Relaxed surfaces of AlIn14As12Sb3 (P1)

Miller indices refer to the conventional cell with roughly a = 7.5 Å, b = 11.5 Å, c = 11.5 Å, alpha = 73.4°, beta = 109.1°, gamma = 109.1°. A slab's termination, or an adsorbate's site, needn't be the most stable one. Unless it was free, the lattice is the bulk crystal's, which may come from another functional.

A (3-11) slab (5 Al, 60 As, 70 In and 15 Sb atoms), relaxed in r2SCAN with the first 30 atoms held:
150
Lattice="18.4936 0 0 -6.1673 21.7896 0 0 0 23.3175" pbc="T T F"
In 14.382 1.482 11.529
In 10.266 16.082 11.529
As 8.776 18.273 11.541
As 12.846 3.636 11.649
As 4.736 6.399 11.636
Sb 0.543 7.996 11.639
In 12.373 8.791 11.582
As 0.526 21.051 11.633
In 12.16 21.738 11.623
Sb 2.544 0.708 11.676
As 16.924 2.195 11.685
Al 6.172 4.356 11.659
As 8.583 5.005 11.651
In 2.18 5.711 11.679
In 16.326 7.286 11.663
As 10.818 10.922 11.658
In 4.106 11.62 11.668
As 6.657 12.343 11.693
In 0.052 12.964 11.677
As 2.576 13.782 11.663
In 14.271 14.474 11.663
Sb -1.542 15.266 11.675
As 12.83 16.704 11.694
In 2.054 18.887 11.661
As 4.608 19.586 11.665
In -1.98 20.227 11.678
In 10.284 2.954 11.769
As 14.926 9.552 11.789
In 8.264 10.241 11.786
In 6.23 17.498 11.777
Sb 17.053 2.383 6.927
Sb 12.992 16.887 6.905
As 0.594 8.099 7.01
Sb 14.965 9.658 6.951
As 10.83 11.133 7.049
As 4.689 19.852 7.036
As 2.639 0.832 7.08
As 12.943 3.816 7.075
As 8.781 5.324 7.058
As 4.657 6.651 7.074
As 6.654 12.602 7.051
As -1.33 15.191 7.109
As 0.536 21.233 7.094
As 2.402 13.842 7.16
As 8.86 18.501 7.256
In 10.44 3.419 7.674
In 8.33 10.702 7.656
In 6.348 17.975 7.738
In 0.185 0.292 7.838
In 14.45 1.788 7.764
In 6.333 4.778 7.841
In 2.191 6.189 7.802
In -1.848 7.583 7.792
In 12.333 9.112 7.756
In 4.204 12.028 7.818
In -3.833 14.803 7.792
In 10.365 16.419 7.773
In 2.229 19.341 7.794
In -1.914 20.717 7.825
Al 0.134 13.429 7.931
In 3.111 2.195 9.325
In 1.026 9.471 9.256
In -1.014 16.696 9.284
In 7.06 0.707 9.41
In 13.349 5.046 9.404
In 5.018 7.885 9.403
As -0.506 11.636 9.435
In 11.275 12.322 9.395
In 7.216 13.679 9.43
As 9.749 14.499 9.441
In 2.893 15.185 9.396
Al 9.249 19.594 9.436
In 5.229 20.919 9.423
Sb 9.775 1.416 9.477
In -1.021 3.606 9.477
As 1.543 4.321 9.507
As 15.904 5.769 9.532
In 9.275 6.406 9.451
As 11.814 7.22 9.49
Sb 7.69 8.717 9.491
As 3.578 10.124 9.505
In -3.071 10.869 9.499
As 13.84 13.006 9.512
Sb 5.597 15.958 9.497
As 1.515 17.453 9.471
In 13.337 18.108 9.47
As -2.588 18.827 9.495
As 11.671 20.22 9.508
As 7.798 21.634 9.463
As 5.655 2.971 9.625
As 5.673 2.95 13.662
In 7.163 0.733 13.84
As 1.537 4.33 13.85
As 15.927 5.777 13.828
Sb 11.777 7.203 13.831
As 3.567 10.108 13.795
As -0.667 11.543 13.812
As 13.96 12.931 13.82
Sb 9.763 14.489 13.796
As 1.527 17.399 13.811
As 11.805 20.293 13.844
Sb 13.872 -0.001 13.851
As 9.741 1.406 13.869
In -1.02 3.613 13.906
In 13.421 4.931 13.927
In 9.073 6.427 13.883
In 5.106 7.92 13.851
As 7.663 8.684 13.861
Al -3.08 10.893 13.865
In 11.408 12.217 13.919
In 7.068 13.741 13.941
In 3.065 15.232 13.883
As 5.647 16.001 13.918
In 13.35 18.127 13.919
As -2.58 18.846 13.869
In 9.279 19.481 13.887
In 5.035 20.969 13.912
In 3.123 2.211 14.017
In 0.989 9.464 14.027
In -1.033 16.705 14.072
In -1.93 7.739 15.449
Al 6.33 17.79 15.41
In 0.158 0.437 15.495
In 6.366 4.657 15.524
In 8.393 10.548 15.546
In 4.306 11.895 15.55
In -0.039 13.435 15.522
In -4.015 14.902 15.495
In 2.332 19.177 15.548
In 10.457 3.276 15.552
In 2.075 6.225 15.567
In 12.526 9.241 15.566
In 10.402 16.476 15.618
In -1.981 20.749 15.562
In 14.607 1.961 15.673
As 15.038 9.785 16.036
As 8.809 5.192 16.239
As 12.914 16.883 16.237
As 8.602 18.288 16.167
As 4.837 19.563 16.17
As 2.616 0.915 16.289
As 17.109 2.415 16.259
As 12.912 3.833 16.303
As 0.5 8.171 16.305
As 10.851 11.1 16.275
As 6.746 12.458 16.255
As -1.576 15.389 16.321
Sb 4.697 6.727 16.42
Sb 2.587 13.948 16.392
Sb 0.647 21.277 16.392

A (001) slab (1 Al, 12 As, 14 In and 3 Sb atoms), relaxed in r2SCAN with the first 10 atoms held:
30
Lattice="7.5489 0 0 -3.7736 10.8971 0 0 0 24.4827" pbc="T T F"
Sb 1.227 6.554 10.758
In -1.398 5.578 10.925
As 6.137 2.992 11.502
Al 3.772 2.187 11.64
As -0.025 10.637 12.134
In -2.451 9.55 12.252
As 5.069 6.973 12.892
In 2.594 6.088 13.152
As 2.594 3.438 13.452
In 0.027 2.733 13.74
Sb 6.183 3.042 7.223
As 0.264 9.559 7.683
In 4.155 1.249 7.953
As 5.358 5.699 8.332
In -2.015 8.52 8.571
In 2.994 5.081 9.184
In -0.12 1.851 9.474
As 2.487 2.538 9.548
As 3.836 10.088 9.939
In 1.289 9.346 10.14
Sb -3.747 10.875 14.348
In 1.123 9.976 14.431
As 1.127 7.348 14.978
In -1.412 6.336 15.271
In 4.21 2.628 15.396
As -1.074 3.816 15.923
In -1.941 10.064 16.31
As 4.108 0.323 16.668
In 2.75 7.872 16.983
As -2.229 7.732 17.448

A (001) slab (1 Al, 12 As, 14 In and 3 Sb atoms), relaxed in r2SCAN with the first 10 atoms held:
30
Lattice="7.5489 0 0 -3.7736 10.8971 0 0 0 24.4827" pbc="T T F"
Sb 1.227 6.554 10.758
In -1.398 5.578 10.925
As 6.137 2.992 11.502
Al 3.772 2.187 11.64
As -0.025 10.637 12.134
In -2.451 9.55 12.252
As 5.069 6.973 12.892
In 2.594 6.088 13.152
As 2.594 3.438 13.452
In 0.027 2.733 13.74
Sb 6.175 3.051 7.218
As 0.259 9.559 7.679
In 4.151 1.253 7.946
As 5.344 5.72 8.33
In -2.038 8.547 8.538
In 2.99 5.079 9.19
In -0.122 1.847 9.474
As 2.486 2.536 9.545
As 3.82 10.087 9.946
In 1.272 9.344 10.144
Sb -3.746 10.876 14.347
In 1.129 9.957 14.427
As 1.139 7.341 14.982
In -1.402 6.358 15.279
In 4.219 2.63 15.393
As -1.071 3.826 15.913
In -1.938 10.043 16.312
As 4.109 0.318 16.652
In 2.688 7.948 17.06
As -2.255 7.724 17.443

A (-111) slab (4 Al, 48 As, 56 In and 12 Sb atoms), relaxed in r2SCAN with the first 42 atoms held:
120
Lattice="13.7812 0 0 -0.0013 18.4964 0 0 0 28.1911" pbc="T T F"
In 4.12 0.104 11.944
In 11.071 3.13 11.933
In 4.19 6.291 11.931
In 11.01 9.353 11.944
In 4.18 12.378 11.933
In 11.08 15.539 11.931
As 6.272 7.792 12.586
As 13.162 17.04 12.586
As 6.202 1.552 12.709
As 13.117 4.615 12.689
As 13.092 10.8 12.709
As 6.225 13.863 12.689
In 1.289 2.965 13.348
In 8.179 12.213 13.348
In 8.169 6.096 13.404
In 1.279 9.162 13.386
In 1.278 15.344 13.404
In 8.169 18.411 13.386
Sb 10.323 1.546 14.13
Sb 3.444 4.624 14.061
Sb 10.352 7.702 14.104
Sb 3.432 10.794 14.13
Sb 10.334 13.873 14.061
Sb 3.461 16.95 14.104
In 5.593 3.015 14.839
In 12.511 6.067 14.817
In 5.612 9.14 14.797
In 12.483 12.263 14.839
In 5.62 15.315 14.817
In 12.502 18.389 14.797
As 0.667 1.544 15.494
As 0.694 7.7 15.514
As 7.557 10.793 15.494
As 7.584 16.948 15.514
As 7.501 4.715 15.599
As 0.61 13.964 15.599
In 2.779 6.247 16.246
In 9.669 15.496 16.246
In 2.707 0.063 16.261
In 9.586 3.212 16.276
In 9.597 9.312 16.261
In 2.695 12.46 16.276
Sb 2.589 0.817 7.421
In 13.396 2.632 7.371
Sb 2.635 7.031 7.369
In 13.423 8.872 7.366
Sb 2.671 13.201 7.413
In 13.366 15.074 7.414
As 7.528 1.694 8.371
As 1.013 5.109 8.42
As 7.503 14.023 8.357
In 5.241 0.346 8.469
In 5.214 6.554 8.515
As 1.071 11.272 8.461
In 5.263 12.644 8.495
As 7.44 7.982 8.551
As 0.968 17.467 8.623
In 2.594 3.125 9.33
In 2.666 9.297 9.353
In 2.608 15.454 9.392
In 9.493 0.478 9.664
In 9.416 6.711 9.746
In 9.403 12.777 9.677
As 11.778 7.891 9.798
As 11.749 14.005 9.801
As 11.907 1.582 9.866
As 4.809 4.467 10.026
As 4.818 16.814 10.045
As 4.921 10.578 10.059
In 6.946 3.038 10.605
In 13.731 6.206 10.631
Al 6.908 9.223 10.626
In 13.731 12.364 10.645
In 6.947 15.366 10.597
Al 13.778 0.055 10.672
As 8.829 10.713 11.24
As 1.915 1.496 11.332
As 8.959 4.626 11.306
As 8.948 16.972 11.286
As 2.01 7.723 11.373
As 2.012 13.858 11.417
As 11.77 4.638 16.832
As 11.758 10.777 16.82
As 11.874 16.911 16.819
As 4.811 1.547 16.934
As 4.964 7.629 16.907
As 4.83 13.888 16.92
Al 0.001 15.474 17.512
In 0.056 3.124 17.565
Al 6.875 6.147 17.559
In 0.044 9.276 17.566
In 6.834 12.283 17.598
In 6.828 18.447 17.602
As 8.862 7.501 18.131
As 8.964 1.387 18.173
As 8.965 13.724 18.158
As 1.867 17.002 18.326
As 2.005 4.811 18.403
As 2.033 10.915 18.396
In 4.364 3.636 18.484
In 4.383 9.682 18.486
In 4.28 15.896 18.536
In 11.193 0.043 18.827
In 11.114 6.218 18.847
In 11.165 12.368 18.844
As 6.35 4.917 19.646
As 12.812 14.394 19.566
In 8.572 3.479 19.684
In 8.515 9.555 19.706
In 8.535 15.763 19.72
As 12.769 2.016 19.765
As 12.704 8.19 19.755
As 6.27 10.927 19.827
As 6.247 17.104 19.836
Sb 11.154 3.94 20.824
In 0.349 5.789 20.838
Sb 11.097 10.109 20.813
In 0.424 12.005 20.775
Sb 11.192 16.248 20.751
In 0.385 18.037 20.824
